Relaxed crystal structures

BaPtHg (Pnma), relaxed in r2SCAN:
{"group": "Pnma", "cell": {"a": 7.824, "b": 4.748, "c": 8.641}, "sites": [["Ba", "4c", 0.0196, 0.25, 0.6931], ["Hg", "4c", 0.1651, 0.25, 0.0746], ["Pt", "4c", 0.2808, 0.25, 0.3922]]}

Ba4Pt2Sn (I-42d), relaxed in r2SCAN:
{"group": "I-42d", "cell": {"a": 10.073, "c": 10.02}, "sites": [["Ba", "16e", 0.0602, 0.3233, 0.9306], ["Sn", "4a", 0, 0, 0], ["Pt", "8d", 0.3984, 0.25, 0.125]]}

BaSn2 (P63mc), relaxed in r2SCAN:
{"group": "P6_3mc", "cell": {"a": 7.36, "c": 9.672}, "sites": [["Ba", "2a", 0, 0, 0], ["Ba", "2b", "1/3", "2/3", 0.8744], ["Sn", "2b", "1/3", "2/3", 0.4934], ["Sn", "6c", 0.2012, 0.7988, 0.2411]]}
